Relaxed surfaces of Hf3TiTcGe7F32 (Cm)

Miller indices refer to the conventional cell with roughly a = 9.9 Å, b = 14.5 Å, c = 9.5 Å, beta = 76.0°. A slab's termination, or an adsorbate's site, needn't be the most stable one. Unless it was free, the lattice is the bulk crystal's, which may come from another functional.

A (201) slab (96 F, 21 Ge, 9 Hf, 3 Tc and 3 Ti atoms, net moment 15 μB), relaxed in r2SCAN+rVV10 with the first 44 atoms held:
132
Lattice="11.9878 0 0 -3.3003 11.5245 0 0 0 27.7066" pbc="T T F"
Tc 3.527 6.378 12.239
Ge 11.159 0.625 12.743
Ge 5.141 0.708 12.69
F -0.827 4.606 12.716
F 1.972 4.706 12.692
Ge 9.422 6.388 12.69
F 4.707 8.333 12.692
F 4.031 11.051 12.716
F 5.284 5.053 12.869
F -2.604 11 12.892
F -1.58 8.362 12.974
F 0.214 10.741 12.974
F 0.634 2.212 13.079
F 6.304 2.601 13.055
F 7.923 4.749 13.055
F 6.736 10.306 13.079
F 1.821 7.664 13.376
F 3.64 1.921 13.514
F 7.843 7.496 13.514
F 9.256 2.059 13.707
Hf 0.563 4.048 13.951
Ti 6.469 4.16 13.996
Hf 4.951 9.869 13.951
Hf -1.229 9.963 14.108
F 5.466 0.434 14.439
F 9.775 6.15 14.439
F 3.527 6.378 14.6
F 11.128 0.648 14.73
F 0.691 5.752 14.928
F 3.348 9.277 14.928
F 2.155 3.319 15.108
F 4.874 3.672 15.058
F 6.499 5.828 15.058
F 6.09 8.539 15.108
F 2.01 0.117 15.229
F -0.776 3.306 15.244
Ge 2.108 7.448 15.22
F 0.006 9.032 15.237
F 9.128 9.56 15.229
F 5.295 11.36 15.244
F 7.475 3.402 15.307
Ge 3.669 2.111 15.404
Ge 7.668 7.416 15.404
Ge 9.519 1.861 15.468
F -1.491 5.928 7.835
F 2.578 11.326 7.835
Ge 3.947 1.618 7.895
Ge 8.219 7.284 7.895
F 11.829 0.12 8.018
Tc 10.054 1.458 7.999
F -0.708 3.29 7.977
Ge 2.36 7.258 7.996
F 5.33 11.299 7.977
F 4.91 3.497 8.143
F 6.677 5.841 8.143
F 3.906 6.092 8.074
F 1.261 5.425 8.341
F 3.819 8.819 8.341
F -2.467 9.207 8.283
F -0.843 11.361 8.283
F 2.415 2.59 8.749
F 6.862 8.489 8.749
F 8.333 2.755 8.802
F 0.49 8.667 8.938
Hf -0.517 4.937 9.169
Hf 3.799 10.663 9.169
Ti -2.274 10.751 9.217
Hf 5.247 5.081 9.337
F 4.413 1.29 9.583
F 8.662 6.927 9.583
F 2.363 7.255 9.927
F 7.293 0.804 10.211
F 1.001 0.924 10.237
F 9.994 1.503 10.208
F 9.923 4.292 10.211
F 8.075 10.308 10.237
F 0.655 3.62 10.341
F 5.388 9.898 10.341
F 6.503 4.135 10.43
F 3.639 4.638 10.44
F -0.235 6.473 10.406
F 5.23 6.749 10.44
F 2.4 9.968 10.406
F -1.283 10.004 10.534
Ge 2.176 2.486 10.68
Ge 8.501 2.628 10.687
Ge 0.731 8.486 10.709
Ge 6.897 8.748 10.68
Tc -2.96 11.268 17.087
F 1.513 1.697 17.443
Ge 4.628 5.548 17.439
F 7.472 9.603 17.443
F 0.727 4.372 17.456
Ge -1.52 5.524 17.518
F 4.685 9.622 17.456
Ge 2.958 11.465 17.518
F 6.14 4.409 17.635
F -1.226 9.961 17.601
F 3.469 3.697 17.728
F 6.088 7.171 17.728
F 7.241 1.81 17.766
F 8.941 4.066 17.766
F -0.211 7.512 17.854
F 1.408 9.659 17.854
F 10.582 1.059 18.149
F 4.639 0.942 18.317
F 9.059 6.806 18.317
F 2.683 7.014 18.51
Hf 1.727 3.26 18.691
Hf 6.029 8.967 18.691
Ti -0.039 9.066 18.781
Hf 7.44 3.428 19.021
F -1.145 5.286 19.25
F 3.29 11.17 19.25
F 4.574 5.588 19.354
F -3.018 11.311 19.427
F 0.189 2.613 19.733
F 6.227 10.623 19.733
F -1.707 8.591 19.765
F -0.041 10.8 19.765
F 2.897 2.005 19.888
F 5.804 2.834 19.927
F 2.085 4.764 19.943
F 7.561 5.165 19.927
F 4.681 8.208 19.943
F 7.558 8.187 19.888
Ge 10.852 0.856 19.998
Ge 4.423 0.813 20.199
F 8.67 2.501 20.155
Ge 3.103 6.698 20.217
Ge 9.124 7.048 20.199
F 0.888 8.367 20.157

A (001) slab (64 F, 14 Ge, 6 Hf, 2 Tc and 2 Ti atoms, net moment 10 μB), relaxed in r2SCAN+rVV10 with the first 43 atoms held:
88
Lattice="8.7442 0 0 -3.1658 8.151 0 0 0 31.4636" pbc="T T F"
F 1.58 0.001 12.006
F -0.571 1.473 12.006
F 4.711 6.884 12.028
Ge 6.15 3.104 12.076
Ge 0.667 6.856 12.076
F 4.338 3.949 12.195
F 2.11 5.474 12.195
F 1.958 2.861 12.328
F 5.279 1.533 12.696
F -0.482 5.476 12.696
Hf 0.066 0.096 13.339
Ti 2.805 4.099 13.434
F 7.074 0.198 14.314
F 3.715 5.429 14.274
F -2.376 6.666 14.314
F 0.924 1.349 14.505
F 3.533 2.781 14.473
F 1.313 4.3 14.473
F 6.227 2.762 14.694
F 0.32 6.805 14.694
Ge 5.193 1.292 14.778
Ge -0.676 5.309 14.778
Ge 4.21 6.151 16.685
F 3.203 4.68 16.866
F 2.978 0.443 17.01
Ge 1.333 1.947 17.034
F -0.665 2.936 17.01
F 5.289 2.097 17.132
F 0.039 5.69 17.132
F 0.276 0.404 17.21
F 5.958 4.858 17.21
F 2.371 7.313 17.21
Hf 6.511 3.19 18.172
Hf 0.616 7.224 18.172
F 4.13 6.035 18.826
F 1.279 1.869 18.915
F 7.078 1.586 19.226
F -1.084 7.172 19.226
Ge 3.059 4.47 19.423
F 4.37 0.599 19.487
F 5.048 3.573 19.533
F -1.024 4.291 19.487
F 1.503 5.999 19.533
Ge 5.434 7.94 7.571
Ge 2.47 3.61 7.66
F 4.421 6.46 7.742
F 4.188 2.254 7.833
F 0.584 4.72 7.833
F 6.557 3.958 7.985
F 1.316 7.545 7.985
F 6.826 0.982 8.08
F 1.43 2.089 8.095
F -1.555 6.718 8.08
Hf 5.042 0.901 8.993
Hf -0.985 5.026 8.993
F 2.586 3.778 9.488
F 5.404 7.896 9.589
F 3.374 0.922 10.117
F -0.362 3.479 10.117
F 5.667 2.452 10.326
F 0.233 6.17 10.326
Ge 4.293 6.272 10.253
Tc 1.27 1.855 10.405
F 6.294 5.423 10.372
F 2.776 7.831 10.372
Tc 0.002 0.003 19.552
Ge 4.839 1.303 21.229
Ge -0.537 4.982 21.229
F 3.452 5.045 21.202
F 5.909 6.311 21.194
F 3.744 7.793 21.194
F 3.051 2.048 21.318
F 0.804 3.585 21.318
F 0.671 0.98 21.503
F 6.98 3.625 21.926
F 0.852 7.819 21.926
Hf 4.4 6.43 22.503
Ti 1.516 2.215 22.638
F 2.431 3.552 23.37
F 5.096 4.767 23.418
F 2.599 6.476 23.418
F 2.279 0.914 23.639
F 0.027 2.455 23.639
F 5.197 7.594 23.766
Ge 6.684 3.523 23.891
Ge 0.864 7.506 23.891
F 5.03 0.832 23.961
F -1.046 4.99 23.961

A (100) slab (96 F, 21 Ge, 9 Hf, 3 Tc and 3 Ti atoms, net moment 15 μB), relaxed in r2SCAN+rVV10 with the first 64 atoms held:
132
Lattice="9.4554 0 0 0 14.4322 0 0 0 30.5722" pbc="T T F"
F 6.768 1.35 12.089
F 6.768 13.082 12.089
F 6.555 5.913 12.164
F 6.555 8.519 12.164
F 2.344 3.181 12.298
F 2.344 11.251 12.298
Ge 6.575 3.322 12.377
Ge 6.575 11.11 12.377
F 9.174 3.579 12.767
F 9.174 10.853 12.767
F 2.251 7.216 13.006
Tc 4.669 7.216 13.092
F 1.859 0 13.161
F 8.582 0 13.427
F 4.239 4.945 13.367
F 4.239 9.487 13.367
Ge 4.404 0 13.521
F 8.806 7.216 13.477
F 4.419 2.148 13.918
F 4.419 12.285 13.918
Hf 2.976 3.571 14.091
Hf 2.976 10.861 14.091
F 1.688 5.009 14.473
F 1.688 9.423 14.473
F 5.981 0 14.607
F 6.258 7.216 14.74
Ge 1.261 0 14.85
Ge 1.637 7.216 14.781
F 1.79 2.173 14.897
F 1.79 12.259 14.897
F 3.486 7.216 15.135
F 3.374 0 15.221
F 6.43 3.725 15.585
F 6.43 10.707 15.585
Ge 8.511 3.66 15.838
Ge 8.511 10.772 15.838
F 8.022 1.49 15.884
F 3.876 3.948 15.949
F 3.876 10.484 15.949
F 8.022 12.942 15.884
F 8.146 5.871 16.049
F 8.146 8.561 16.049
Hf 6.862 0 16.523
Ti 6.976 7.216 16.459
F 5.596 5.866 16.887
F 5.596 8.566 16.887
F 5.383 1.303 16.961
F 5.383 13.129 16.961
F 1.172 4.035 17.095
F 1.172 10.397 17.095
Ge 5.403 3.894 17.175
Ge 5.403 10.538 17.175
F 8.003 3.637 17.565
F 8.003 10.795 17.565
F 1.079 0 17.803
Tc 3.498 0 17.89
F 0.687 7.216 17.958
F 3.067 2.271 18.164
F 7.41 7.216 18.225
F 3.067 12.161 18.164
F 7.635 0 18.275
Ge 3.232 7.216 18.318
F 3.247 5.068 18.716
F 3.247 9.364 18.716
F 3.61 3.97 7.489
F 3.61 10.462 7.489
F 3.393 0 8.131
F 3.033 7.216 8.366
F 5.482 2.206 8.645
F 5.482 12.226 8.645
Ge 5.609 7.216 8.706
Tc 5.587 0 8.766
F 5.576 5.115 9.159
F 5.576 9.317 9.159
Hf 4.182 3.646 9.264
Hf 4.182 10.786 9.264
F 2.864 2.186 9.627
F 2.864 12.246 9.627
Ge 2.442 0 9.739
F 7.178 7.216 9.789
F 7.44 0 9.916
F 2.979 5.028 10.084
Ge 2.529 7.216 10.077
F 2.979 9.404 10.084
F 4.538 7.216 10.405
F 4.131 0 10.53
F 7.627 3.493 10.778
F 7.627 10.939 10.778
Ge 0.209 3.598 11.045
Ge 0.209 10.834 11.045
F 5.073 3.239 11.145
F 9.194 5.742 11.063
F 9.194 8.69 11.063
F 5.073 11.193 11.145
F 9.308 1.331 11.225
F 9.308 13.101 11.225
Ti 8.152 0 11.698
Hf 8.022 7.216 11.751
Hf 1.812 3.648 18.9
Hf 1.812 10.784 18.9
F 0.522 2.221 19.322
F 0.522 12.212 19.322
F 5.077 0 19.464
F 4.74 7.216 19.467
Ge 0.476 0 19.6
F 0.606 5.04 19.675
Ge 0.197 7.216 19.697
F 0.606 9.393 19.675
F 2.303 0 19.93
F 2.191 7.216 19.941
F 5.221 3.589 20.463
F 5.221 10.844 20.463
F 2.641 3.315 20.774
Ge 7.172 3.856 20.768
F 6.699 5.816 20.84
F 6.699 8.616 20.84
Ge 7.172 10.576 20.768
F 2.641 11.117 20.774
F 6.933 1.353 20.861
F 6.933 13.079 20.861
Ti 5.793 0 21.228
F 4.347 1.395 21.533
Hf 5.323 7.216 21.541
F 4.347 13.037 21.533
F 4.068 5.74 21.774
F 4.068 8.693 21.774
Ge 4.148 3.237 22.044
Ge 4.148 11.195 22.044
F 6.715 3.708 22.484
F 6.715 10.724 22.484
F 6.007 0 22.984
F 6.066 7.216 23.276
